Relaxed structures from a DFT study of the reaction Si-H + H2S → Si-SH + H2 of one molecule with one Si-H bond in hydrogenated amorphous silicon carbonitride (SiCN:H) with 39% H (modelled as Si36N22C28H54)

They can include metastable forms, forms that only their symmetry keeps from distorting, and reference structures, such as a clean host or a free molecule. Many lattices were held, and may come from another functional. Learned potentials proposed many of the starting structures, and made any amorphous part.

A cell of the film after the reaction, with the volatile product taken out (28 C, 54 H, 22 N, 1 S and 36 Si atoms), relaxed in r2SCAN+rVV10:
141
Lattice="11.5693 0.2679 -0.4327 0.2692 11.4984 0.0281 -0.4302 0.0328 11.6362" pbc="T T T"
C 7.85 11.113 0.014
Si 8.794 1.029 0.203
H 8.253 3.441 0.16
C 5.343 6.94 0.167
N 4.924 3.03 0.267
H 0.359 3.499 0.451
H 0.456 5.407 0.494
H 11.417 8.49 0.636
H 3.536 9.801 0.602
C 0.15 2.454 0.667
Si 3.384 3.721 0.831
C 7.99 2.638 0.867
H 6.144 6.801 0.901
H 10.986 2.745 1.039
Si 3.666 6.828 0.971
C 0.725 8.88 1.038
H 4.773 10.874 0.971
C 5.033 0.318 1.119
Si 1.736 1.553 1.081
Si 0.325 10.71 1.098
Si 6.248 3.133 1.421
C 10.139 0.332 1.454
Si 6.966 11.102 1.719
N 1.76 11.464 1.739
H 10.681 1.226 1.794
H 8.547 2.894 1.787
H 6.406 4.565 1.762
C 3.347 5.237 1.853
C 2.871 2.454 2.16
H 3.994 8.99 2.23
H 11.552 6.906 2.35
H 4.264 5.074 2.446
C 3.484 8.037 2.414
H 5.944 9.036 2.352
Si 4.287 1.304 2.491
Si 1.65 8.465 2.621
N 6.342 9.854 2.813
N 7.755 0.432 2.868
N 5.691 2.28 2.857
Si 9.645 11.296 3.128
H 9.575 9.812 3.194
Si 2.107 5.498 3.325
C 0.908 6.916 3.298
Si 2.097 11.363 3.417
H 6.869 7.827 3.731
N 1.466 9.797 3.724
C 3.626 0.135 3.801
Si 2.052 2.677 3.803
N 1.116 4.135 3.806
S 6.313 6.597 3.798
Si 6.841 1.506 3.89
N 1.004 1.283 4.031
Si 4.283 7.355 4.014
H 7.337 3.687 4.147
Si 5.329 10.434 4.157
H 0.649 7.044 4.359
N 3.349 5.92 4.54
N 7.689 2.824 4.564
H 10.726 5.734 4.568
H 1.177 9.518 4.649
N 10.511 11.735 4.689
Si 11.34 1.594 4.795
N 10.467 3.097 4.804
H 5.408 4.324 4.924
C 5.884 0.429 5.059
Si -0.055 4.231 5.138
C 4.62 8.898 5.087
H 9.525 8.636 5.155
C 3.177 2.79 5.348
Si 4.123 1.095 5.364
Si 4.034 4.526 5.422
H 3.678 9.25 5.534
H 8.598 5.623 5.566
Si 8.933 3.145 5.7
H 8.316 9.756 5.79
H 5.283 8.595 5.91
H 6.491 0.265 5.957
C 9.306 9.323 5.979
H 1.5 10.157 6.141
Si 10.627 10.634 6.127
H 0.774 8.528 6.212
C 8.686 4.869 6.354
N 0.894 4.222 6.59
N 0.697 1.453 6.699
H 1.448 5.067 6.736
C 0.766 9.529 6.667
N 3.773 0.303 6.845
Si 1.86 2.788 6.776
H 7.753 4.888 6.93
H 9.251 8.733 6.9
H 4.458 10.871 6.899
H 9.5 5.167 7.026
N 8.487 2.069 7.052
N 4.018 4.956 7.094
H 7.516 2.392 7.174
H 4.225 5.919 7.342
C 10.604 11.5 7.82
H 5.459 2.909 7.868
H 7.183 10.962 7.861
H 2.863 8.654 8.214
Si 0.298 0.843 8.252
Si 8.779 0.918 8.316
Si 4.282 3.737 8.291
Si 1.642 9.511 8.315
Si 3.262 0.792 8.397
C 2.777 2.627 8.385
H 0.713 6.101 8.631
N 7.727 11.323 8.641
H 11.232 5.028 8.69
C 2.022 11.273 8.796
H 10.829 6.708 9.132
H 9.245 8.615 9.096
H 5.546 1.126 9.214
Si 10.881 10.356 9.347
N 0.153 2.174 9.428
C 0.077 5.724 9.437
H 4.623 4.399 9.565
N 0.6 8.894 9.589
C 4.639 0.716 9.666
H 6.631 9.284 9.795
C 9.382 9.365 9.891
H 5.138 11.156 9.896
Si 1.748 2.708 9.953
H 8.485 2.663 9.976
Si 7.755 10.237 10.034
C 8.965 1.677 10.069
Si 10.765 1.839 10.341
H 3.562 9.485 10.55
Si 1.879 11.279 10.626
H 9.649 8.802 10.792
N 1.968 4.088 11.016
Si 1.025 5.55 11.017
H 5.013 6.195 11.036
C 0.017 11.295 10.997
H 6.324 0.194 11.141
Si 1.353 8.534 11.149
C 2.279 1.393 11.156
C 2.738 9.746 11.224
Si 4.117 1.416 11.324
H 5.052 7.943 11.313
N 1.986 6.946 11.361

A cell of the film after the reaction, with the volatile product taken out (28 C, 54 H, 22 N, 1 S and 36 Si atoms), relaxed in r2SCAN+rVV10:
141
Lattice="11.5693 0.2679 -0.4327 0.2692 11.4984 0.0281 -0.4302 0.0328 11.6362" pbc="T T T"
C 7.905 11.117 0.023
Si 8.854 1.028 0.215
H 8.311 3.444 0.163
C 5.405 6.93 0.17
N 4.986 3.041 0.278
H 0.484 5.421 0.437
H 0.423 3.507 0.464
H 3.615 9.797 0.615
C 0.213 2.463 0.681
H 11.495 8.49 0.653
Si 3.44 3.724 0.84
C 8.052 2.644 0.874
H 6.217 6.936 0.902
Si 3.733 6.827 0.983
H 4.827 10.892 0.995
C 5.09 0.332 1.14
Si 1.797 1.559 1.096
H 11.05 2.754 1.054
C 0.798 8.887 1.051
Si 0.392 10.714 1.111
Si 6.309 3.122 1.427
C 10.203 0.333 1.462
H 6.477 4.567 1.75
Si 7.013 11.096 1.726
H 10.743 1.229 1.8
H 8.608 2.903 1.794
N 1.824 11.471 1.754
C 3.405 5.236 1.863
C 2.931 2.463 2.174
H 4.159 8.942 2.227
C 3.562 8.04 2.416
Si 4.347 1.317 2.509
H 4.31 5.056 2.467
Si 1.736 8.477 2.629
H 0.058 6.659 2.79
N 6.306 9.873 2.767
N 7.823 0.448 2.867
N 5.754 2.297 2.873
H 6.761 8.972 2.924
H 6.338 5.735 2.987
Si 9.705 11.307 3.137
H 9.624 9.822 3.206
Si 2.17 5.505 3.338
C 0.983 6.93 3.307
Si 2.162 11.369 3.431
N 1.54 9.802 3.739
C 3.689 0.145 3.814
Si 2.113 2.685 3.817
N 1.177 4.143 3.818
S 6.446 6.776 3.84
Si 6.906 1.508 3.901
N 1.066 1.289 4.043
Si 4.353 7.358 4.006
H 7.332 3.691 4.234
Si 5.378 10.44 4.156
H 0.723 7.06 4.368
N 3.419 5.924 4.547
N 7.754 2.828 4.575
H 10.788 5.741 4.577
H 1.248 9.518 4.662
N 10.573 11.739 4.7
Si 11.403 1.598 4.807
N 10.529 3.101 4.815
H 5.477 4.33 4.971
C 5.943 0.444 5.075
Si 0.005 4.237 5.148
C 4.723 8.884 5.101
H 9.564 8.65 5.17
Si 4.189 1.105 5.38
C 3.237 2.797 5.361
Si 4.094 4.535 5.441
H 8.663 5.63 5.566
H 3.8 9.212 5.601
Si 8.997 3.152 5.713
H 8.374 9.781 5.824
H 5.423 8.577 5.894
H 6.551 0.287 5.974
C 9.362 9.337 5.998
Si 10.69 10.639 6.141
H 0.834 8.527 6.234
H 1.562 10.155 6.151
C 8.752 4.88 6.358
N 0.95 4.223 6.601
N 0.76 1.456 6.711
C 0.828 9.531 6.681
Si 1.92 2.793 6.786
H 1.499 5.07 6.758
N 3.84 0.311 6.86
H 7.824 4.91 6.942
H 9.312 8.744 6.918
H 4.551 10.89 6.921
H 9.575 5.177 7.019
N 8.557 2.082 7.071
N 4.056 4.97 7.112
H 7.585 2.402 7.191
H 4.229 5.938 7.363
C 10.668 11.506 7.834
H 5.516 2.934 7.878
H 7.242 10.979 7.872
H 2.927 8.662 8.227
Si 0.361 0.849 8.266
Si 8.845 0.925 8.33
Si 4.333 3.751 8.307
Si 1.707 9.52 8.329
Si 3.325 0.799 8.411
C 2.836 2.633 8.397
H 0.883 6.133 8.613
N 7.791 11.332 8.652
C 2.087 11.281 8.811
H -0.2 4.794 9.038
H 10.963 6.74 9.051
H 9.322 8.614 9.13
H 5.609 1.136 9.231
N 0.213 2.18 9.442
C 0.208 5.748 9.383
Si 10.948 10.364 9.363
H 4.672 4.412 9.582
N 0.667 8.903 9.605
C 4.702 0.725 9.682
H 6.702 9.281 9.787
C 9.45 9.378 9.914
H 5.202 11.165 9.909
Si 1.808 2.712 9.965
H 8.548 2.665 9.99
Si 7.816 10.242 10.041
C 9.029 1.679 10.085
Si 10.828 1.845 10.356
H 3.629 9.495 10.558
Si 1.946 11.285 10.642
H 9.714 8.829 10.824
N 2.029 4.094 11.024
Si 1.093 5.561 10.997
C 0.084 11.302 11.011
H 6.383 0.203 11.149
H 5.12 6.114 11.127
C 2.342 1.401 11.171
H 5.053 7.881 11.215
Si 1.424 8.541 11.163
C 2.809 9.753 11.238
Si 4.178 1.423 11.339
N 2.052 6.95 11.373

A cell of the film after the gas was taken out (28 C, 54 H, 22 N and 36 Si atoms), relaxed in r2SCAN+rVV10:
140
Lattice="11.5693 0.2679 -0.4327 0.2692 11.4984 0.0281 -0.4302 0.0328 11.6362" pbc="T T T"
C 7.82 11.116 0.088
Si 8.759 1.038 0.288
H 8.21 3.451 0.252
C 5.319 6.955 0.318
N 4.901 3.045 0.367
H 0.34 3.512 0.541
H 0.424 5.419 0.562
H 11.356 8.512 0.693
H 3.503 9.806 0.681
C 0.127 2.467 0.753
Si 3.355 3.729 0.923
C 7.953 2.647 0.961
H 4.744 10.874 1.043
H 10.962 2.758 1.123
Si 3.612 6.843 1.059
H 6.092 6.837 1.086
C 0.671 8.893 1.103
C 5.007 0.314 1.205
Si 1.708 1.559 1.165
Si 0.29 10.724 1.173
C 10.108 0.346 1.532
Si 6.215 3.133 1.532
Si 6.935 11.075 1.796
N 1.728 11.469 1.821
H 10.649 1.24 1.872
H 8.522 2.899 1.874
H 6.373 4.564 1.914
C 3.299 5.249 1.943
C 2.847 2.453 2.247
H 3.944 9.001 2.3
H 11.495 6.904 2.396
H 4.214 5.095 2.543
C 3.401 8.064 2.478
H 6.096 8.9 2.548
Si 4.254 1.287 2.58
Si 1.581 8.476 2.689
N 7.725 0.42 2.939
N 6.317 9.832 2.89
N 5.655 2.264 2.953
Si 9.62 11.3 3.206
H 9.569 9.817 3.276
Si 2.048 5.507 3.408
C 0.841 6.92 3.358
Si 2.061 11.359 3.501
H 5.554 6.784 3.641
N 1.399 9.804 3.799
C 3.595 0.11 3.889
Si 2.027 2.682 3.885
N 1.076 4.131 3.885
Si 6.812 1.479 3.971
Si 4.223 7.344 4.034
N 0.979 1.287 4.116
Si 5.311 10.398 4.231
H 7.262 3.655 4.25
H 0.565 7.05 4.414
N 7.66 2.8 4.639
N 3.265 5.939 4.633
H 10.7 5.74 4.658
H 1.109 9.524 4.723
N 10.479 11.751 4.771
Si 11.314 1.604 4.878
N 10.436 3.106 4.892
H 5.38 4.445 4.951
C 5.858 0.402 5.136
Si -0.083 4.236 5.223
C 4.679 8.828 5.151
H 9.507 8.641 5.257
Si 4.103 1.084 5.442
C 3.168 2.797 5.421
Si 3.999 4.557 5.483
H 8.522 5.618 5.536
H 3.799 9.136 5.734
Si 8.897 3.155 5.771
H 8.294 9.782 5.841
H 5.44 8.484 5.87
H 6.467 0.238 6.033
C 9.275 9.346 6.062
H 1.474 10.165 6.212
Si 10.599 10.652 6.209
H 0.741 8.541 6.298
C 8.607 4.901 6.36
N 0.877 4.23 6.668
C 0.738 9.546 6.745
N 0.678 1.468 6.779
H 1.43 5.079 6.799
N 3.761 0.312 6.936
Si 1.846 2.798 6.853
H 7.665 4.927 6.922
H 9.405 5.247 7.027
H 9.196 8.776 6.994
H 4.463 10.887 7
N 8.47 2.12 7.156
N 4.007 4.965 7.161
H 7.508 2.461 7.3
H 4.123 5.938 7.424
H 7.148 11.008 7.936
C 10.576 11.525 7.898
H 5.439 2.926 7.952
Si 0.275 0.863 8.333
H 2.835 8.672 8.292
Si 8.754 0.946 8.401
Si 4.259 3.752 8.367
Si 1.614 9.53 8.392
Si 3.24 0.805 8.483
C 2.756 2.64 8.467
H 0.689 6.105 8.7
N 7.7 11.352 8.717
H 11.206 5.033 8.757
C 1.997 11.29 8.878
H 10.807 6.714 9.203
H 9.226 8.639 9.161
H 5.522 1.14 9.303
Si 10.854 10.378 9.423
N 0.129 2.192 9.511
C 0.053 5.727 9.506
H 4.592 4.423 9.639
N 0.569 8.912 9.663
C 4.615 0.732 9.756
H 6.607 9.298 9.843
Si 1.726 2.719 10.037
C 9.354 9.386 9.959
H 5.112 11.172 9.986
H 8.457 2.681 10.066
Si 7.725 10.254 10.099
C 8.938 1.695 10.158
Si 10.739 1.858 10.424
H 3.524 9.489 10.628
Si 1.852 11.293 10.707
H 9.616 8.82 10.859
N 1.946 4.098 11.101
Si 0.997 5.558 11.089
C -0.01 11.314 11.074
H 6.291 0.197 11.224
C 2.256 1.404 11.241
H 5.037 6.196 11.21
Si 1.314 8.547 11.224
C 2.703 9.755 11.303
Si 4.094 1.428 11.416
N 1.954 6.958 11.428
H 5.045 7.95 11.454

A cell of the film with the gas or its products, at a minimum along the reaction's path (28 C, 56 H, 22 N, 1 S and 36 Si atoms), relaxed in r2SCAN+rVV10:
143
Lattice="11.5693 0.2679 -0.4327 0.2692 11.4984 0.0281 -0.4302 0.0328 11.6362" pbc="T T T"
C 7.829 11.077 0.029
Si 8.77 0.991 0.22
H 8.224 3.406 0.18
C 5.328 6.886 0.235
N 4.909 2.986 0.293
H 0.345 3.454 0.465
H 0.414 5.362 0.457
H 11.371 8.451 0.622
H 3.518 9.734 0.606
C 0.133 2.41 0.677
Si 3.361 3.673 0.846
C 7.968 2.603 0.89
H 10.968 2.7 1.048
Si 3.627 6.78 0.981
H 6.096 6.837 1.014
C 0.684 8.835 1.029
H 4.735 10.819 0.982
C 5.002 0.256 1.14
Si 1.715 1.502 1.091
Si 0.3 10.665 1.098
C 10.121 0.289 1.46
Si 6.225 3.083 1.456
Si 6.929 11.027 1.722
N 1.737 11.412 1.744
H 10.666 1.18 1.803
H 8.534 2.857 1.804
H 6.377 4.515 1.834
C 3.307 5.188 1.866
C 2.852 2.4 2.171
H 4.011 8.905 2.211
H 11.508 6.854 2.316
C 3.416 8.002 2.394
Si 4.261 1.244 2.507
H 4.222 5.035 2.466
Si 1.604 8.42 2.611
N 6.227 9.775 2.754
N 7.739 0.365 2.872
N 5.669 2.212 2.879
H 6.817 8.984 3.018
Si 9.63 11.247 3.13
H 9.565 9.759 3.191
Si 2.059 5.452 3.33
C 0.854 6.866 3.28
Si 2.07 11.302 3.422
H 5.578 6.732 3.595
N 1.414 9.747 3.723
Si 2.033 2.626 3.81
N 1.083 4.076 3.807
C 3.87 11.566 3.838
Si 6.819 1.424 3.903
N 0.99 1.227 4.04
Si 4.238 7.297 3.95
Si 5.286 10.357 4.147
H 7.287 3.604 4.168
H 0.577 6.994 4.337
N 7.664 2.748 4.574
H 10.693 5.668 4.572
N 3.276 5.886 4.553
H 1.131 9.464 4.649
N 10.491 11.678 4.697
Si 11.326 1.535 4.801
N 10.444 3.031 4.802
H 5.394 4.397 4.938
C 5.857 0.356 5.071
Si -0.083 4.168 5.137
H 9.482 8.619 5.135
C 4.658 8.791 5.068
C 3.17 2.744 5.347
Si 4.109 1.036 5.372
Si 3.991 4.512 5.42
H 8.522 5.55 5.56
H 3.756 9.1 5.617
Si 8.915 3.075 5.698
H 5.378 8.462 5.831
H 6.463 0.188 5.969
C 9.325 9.247 6.017
H 8.309 9.659 5.968
H 1.499 10.103 6.142
Si 10.622 10.585 6.138
H 0.764 8.48 6.226
C 8.676 4.802 6.347
N 0.867 4.163 6.588
N 0.682 1.402 6.705
H 1.409 5.017 6.731
C 0.761 9.485 6.673
Si 1.846 2.739 6.779
N 3.755 0.256 6.86
H 9.399 8.602 6.901
H 4.412 10.809 6.908
H 7.792 4.796 6.993
H 9.523 5.124 6.964
N 8.468 2.02 7.063
N 3.962 4.928 7.097
H 6.354 6.372 7.114
H 7.499 2.349 7.184
H 3.922 5.908 7.362
H 7.248 7.992 7.682
C 10.586 11.456 7.827
H 5.433 2.928 7.866
H 7.034 11.043 7.925
S 6.311 7.176 8.191
H 2.846 8.606 8.23
Si 0.283 0.799 8.262
Si 8.759 0.871 8.326
Si 4.238 3.722 8.302
Si 1.629 9.466 8.325
Si 3.246 0.749 8.411
C 2.757 2.582 8.394
H 11.271 4.978 8.628
H 0.739 6.08 8.618
N 7.709 11.273 8.648
C 2.006 11.229 8.808
H 10.827 6.641 9.091
H 9.223 8.58 9.112
H 5.524 1.119 9.235
N 0.134 2.132 9.435
C 0.092 5.675 9.402
Si 10.863 10.316 9.354
H 4.564 4.391 9.577
N 0.575 8.85 9.591
C 4.627 0.684 9.682
H 6.597 9.261 9.833
C 9.358 9.335 9.902
H 5.142 11.126 9.898
H 8.464 2.619 9.982
Si 1.73 2.659 9.963
Si 7.73 10.204 10.049
C 8.946 1.633 10.081
Si 10.746 1.799 10.35
H 3.534 9.428 10.551
Si 1.863 11.232 10.637
H 9.622 8.774 10.804
N 1.95 4.038 11.025
Si 1.007 5.501 11.002
C -0.001 11.255 11.001
C 2.263 1.346 11.168
H 5.069 6.096 11.168
Si 1.326 8.485 11.151
C 2.715 9.694 11.229
H 6.572 11.655 11.184
Si 4.1 1.369 11.346
H 5.031 7.859 11.325
N 1.962 6.896 11.354

A cell of the film with the gas or its products, at a minimum along the reaction's path (28 C, 56 H, 22 N, 1 S and 36 Si atoms), relaxed in r2SCAN+rVV10:
143
Lattice="11.5693 0.2679 -0.4327 0.2692 11.4984 0.0281 -0.4302 0.0328 11.6362" pbc="T T T"
C 7.796 11.08 0.123
Si 8.737 1.001 0.319
H 8.191 3.415 0.283
C 5.283 6.907 0.336
N 4.879 3.002 0.398
H 0.316 3.475 0.572
H 0.396 5.371 0.598
H 11.338 8.466 0.74
H 3.482 9.754 0.71
C 0.104 2.43 0.784
C 7.934 2.613 0.993
Si 3.331 3.69 0.953
Si 3.584 6.801 1.085
H 6.03 6.857 1.134
C 0.649 8.853 1.137
H 4.707 10.835 1.085
C 4.974 0.27 1.245
Si 1.684 1.521 1.197
H 10.938 2.722 1.154
H 8.221 7.815 1.234
Si 0.269 10.683 1.203
C 10.089 0.309 1.559
Si 6.193 3.09 1.562
Si 6.899 11.038 1.827
H 10.632 1.203 1.896
H 8.502 2.863 1.909
H 6.35 4.527 1.937
H 8.049 6.014 1.931
N 1.705 11.431 1.851
C 3.28 5.207 1.97
C 2.823 2.416 2.278
S 8.732 7.125 2.268
H 3.991 8.923 2.311
H 11.499 6.871 2.421
C 3.39 8.025 2.5
Si 4.23 1.256 2.614
H 4.199 5.06 2.565
Si 1.577 8.441 2.719
N 6.202 9.787 2.86
N 7.71 0.381 2.97
N 5.637 2.226 2.984
H 6.785 8.985 3.109
Si 9.604 11.273 3.234
H 9.55 9.786 3.3
Si 2.039 5.473 3.441
C 0.841 6.885 3.389
Si 2.037 11.323 3.53
H 5.553 6.741 3.668
N 1.38 9.768 3.83
Si 2.005 2.648 3.917
N 1.059 4.099 3.917
C 3.84 11.576 3.946
Si 6.792 1.438 4.005
Si 4.222 7.307 4.047
N 0.958 1.252 4.147
H 7.189 3.617 4.331
Si 5.264 10.368 4.254
H 0.554 7.015 4.442
N 7.64 2.765 4.665
H 10.679 5.705 4.683
N 3.262 5.901 4.66
Si 11.467 4.47 4.818
H 1.096 9.482 4.754
N 10.458 11.714 4.801
Si 11.294 1.569 4.909
N 10.416 3.071 4.92
H 5.369 4.396 4.993
C 5.83 0.372 5.174
H 9.451 8.639 5.246
C 4.671 8.787 5.18
Si 4.081 1.051 5.477
C 3.146 2.761 5.453
Si 3.983 4.52 5.515
H 8.507 5.587 5.577
Si 8.877 3.119 5.8
H 3.793 9.08 5.776
H 5.439 8.448 5.893
H 8.263 9.747 5.948
H 6.434 0.212 6.076
C 9.257 9.306 6.093
H 1.454 10.125 6.244
Si 10.579 10.614 6.239
H 0.719 8.503 6.328
C 8.593 4.863 6.395
N 0.853 4.195 6.699
N 0.655 1.431 6.811
H 1.406 5.043 6.832
C 0.717 9.507 6.776
Si 1.823 2.763 6.885
N 3.732 0.273 6.966
H 7.656 4.893 6.966
H 9.229 8.694 7.001
H 4.423 10.843 7.024
H 9.4 5.196 7.058
N 8.449 2.083 7.187
N 3.988 4.925 7.194
H 7.488 2.425 7.331
H 4.1 5.899 7.458
C 10.553 11.486 7.928
H 5.417 2.885 7.984
H 7.109 10.983 7.974
H 2.81 8.631 8.324
Si 0.252 0.825 8.365
Si 8.732 0.909 8.431
Si 4.237 3.713 8.399
Si 1.59 9.49 8.425
Si 3.216 0.765 8.515
C 2.734 2.601 8.499
H 0.655 6.064 8.735
N 7.677 11.315 8.749
H 11.17 4.992 8.792
C 1.973 11.25 8.91
H 10.776 6.673 9.243
H 9.199 8.602 9.196
H 5.498 1.099 9.34
N 0.106 2.154 9.542
C 0.02 5.685 9.541
Si 10.83 10.34 9.454
H 4.571 4.382 9.672
N 0.542 8.871 9.693
C 4.591 0.689 9.79
H 6.583 9.261 9.88
C 9.329 9.35 9.994
H 5.087 11.128 10.017
H 8.435 2.644 10.096
Si 1.703 2.68 10.069
Si 7.701 10.219 10.131
C 8.915 1.657 10.189
Si 10.717 1.819 10.456
H 3.497 9.445 10.655
Si 1.83 11.251 10.74
H 9.598 8.784 10.892
N 1.922 4.058 11.132
Si 0.966 5.515 11.123
C -0.033 11.275 11.105
C 2.233 1.364 11.273
H 5.03 6.115 11.273
Si 1.287 8.505 11.256
C 2.678 9.712 11.333
H 6.534 11.656 11.285
H 4.994 7.884 11.436
Si 4.069 1.384 11.451
N 1.92 6.915 11.46

A cell of the film with the gas or its products, at a minimum along the reaction's path (28 C, 56 H, 22 N, 1 S and 36 Si atoms), relaxed in r2SCAN+rVV10:
143
Lattice="11.5693 0.2679 -0.4327 0.2692 11.4984 0.0281 -0.4302 0.0328 11.6362" pbc="T T T"
C 7.831 11.069 0.075
H 8.268 3.401 0.195
Si 8.778 0.982 0.254
N 4.911 3.034 0.332
C 5.333 6.957 0.306
H 0.321 3.491 0.522
H 0.426 5.431 0.566
C 0.126 2.444 0.744
H 11.376 8.511 0.689
H 3.516 9.791 0.672
C 7.991 2.603 0.902
Si 3.366 3.732 0.909
Si 3.626 6.851 1.04
H 4.75 10.857 1.014
H 10.968 2.734 1.12
H 6.095 6.898 1.091
C 0.696 8.883 1.093
C 5.015 0.292 1.181
Si 1.726 1.559 1.165
Si 0.324 10.709 1.161
C 10.133 0.313 1.506
Si 6.258 3.098 1.454
H 10.654 1.221 1.843
H 8.553 2.852 1.82
H 6.443 4.528 1.826
Si 6.942 11.06 1.778
N 1.753 11.469 1.817
C 3.289 5.262 1.911
C 2.886 2.457 2.237
H 4.004 8.982 2.266
H 11.502 6.931 2.39
H 4.204 5.124 2.504
C 3.414 8.077 2.453
Si 4.291 1.284 2.553
Si 1.61 8.485 2.68
N 6.235 9.835 2.835
N 7.768 0.392 2.923
N 5.732 2.22 2.887
H 6.82 9.042 3.104
H 9.594 9.784 3.243
Si 9.659 11.271 3.182
Si 2.062 5.525 3.383
C 0.852 6.935 3.351
Si 2.109 11.367 3.494
H 5.56 6.832 3.559
H 5.247 3.944 3.714
H 5.25 4.695 3.744
N 1.445 9.815 3.794
C 3.64 0.151 3.888
Si 2.093 2.71 3.89
H 7.724 3.558 3.923
N 1.11 4.135 3.857
Si 6.873 1.47 3.956
Si 4.251 7.39 4.006
N 1.06 1.298 4.124
Si 5.318 10.437 4.236
H 0.585 7.056 4.411
H 10.674 5.686 4.549
N 7.733 2.803 4.612
N 3.271 5.995 4.612
H 1.145 9.535 4.715
N 10.54 11.702 4.738
Si 11.359 1.572 4.846
N 10.461 3.048 4.806
H 6.636 5.246 4.994
C 4.715 8.859 5.146
C 5.898 0.45 5.15
Si -0.088 4.201 5.157
H 9.547 8.623 5.194
Si 4.154 1.152 5.449
C 3.229 2.887 5.449
Si 3.908 4.763 5.689
H 3.839 9.141 5.748
Si 8.967 3.083 5.779
H 5.473 8.484 5.85
H 8.86 5.615 5.944
H 8.343 9.724 5.883
C 9.34 9.292 6.036
H 6.497 0.289 6.053
S 5.949 5.331 6.138
H 1.534 10.141 6.208
Si 10.651 10.611 6.184
H 0.812 8.513 6.286
N 0.809 4.2 6.634
C 8.998 4.754 6.604
C 0.794 9.518 6.732
N 0.685 1.45 6.768
H 1.328 5.054 6.841
N 3.766 0.358 6.918
Si 1.825 2.808 6.858
H 9.311 8.684 6.947
H 4.419 10.911 6.961
N 8.446 1.985 7.082
H 9.984 4.856 7.073
H 7.489 2.348 7.202
H 8.246 4.805 7.393
N 3.488 5.102 7.352
H 3.656 6.07 7.623
H 7.133 10.939 7.934
C 10.599 11.478 7.877
H 5.322 3.269 8.069
Si 0.284 0.838 8.322
H 2.877 8.663 8.303
Si 8.756 0.868 8.368
Si 1.65 9.513 8.389
Si 3.245 0.824 8.474
C 2.702 2.631 8.486
Si 4.043 3.91 8.494
H 0.721 6.087 8.705
N 7.71 11.273 8.702
H 11.242 5.008 8.761
C 2.02 11.278 8.866
H 9.252 8.602 9.143
H 10.814 6.685 9.175
H 5.519 1.221 9.278
Si 10.876 10.345 9.409
N 0.107 2.163 9.505
C 0.073 5.711 9.502
N 0.595 8.89 9.648
C 4.636 0.758 9.728
H 4.288 4.597 9.772
H 6.628 9.225 9.851
C 9.381 9.343 9.949
H 5.173 11.201 9.917
H 8.442 2.611 10.027
Si 1.69 2.697 10.047
C 8.94 1.634 10.123
Si 7.741 10.188 10.094
Si 10.734 1.82 10.415
H 3.549 9.483 10.621
Si 1.869 11.278 10.696
H 9.654 8.77 10.84
N 1.923 4.077 11.109
Si 1.002 5.554 11.093
C 0.008 11.287 11.06
C 2.26 1.39 11.237
H 5.076 6.174 11.231
Si 1.337 8.534 11.211
H 6.576 11.648 11.227
C 2.723 9.745 11.292
Si 4.099 1.415 11.394
N 1.972 6.949 11.405
H 5.043 7.937 11.411
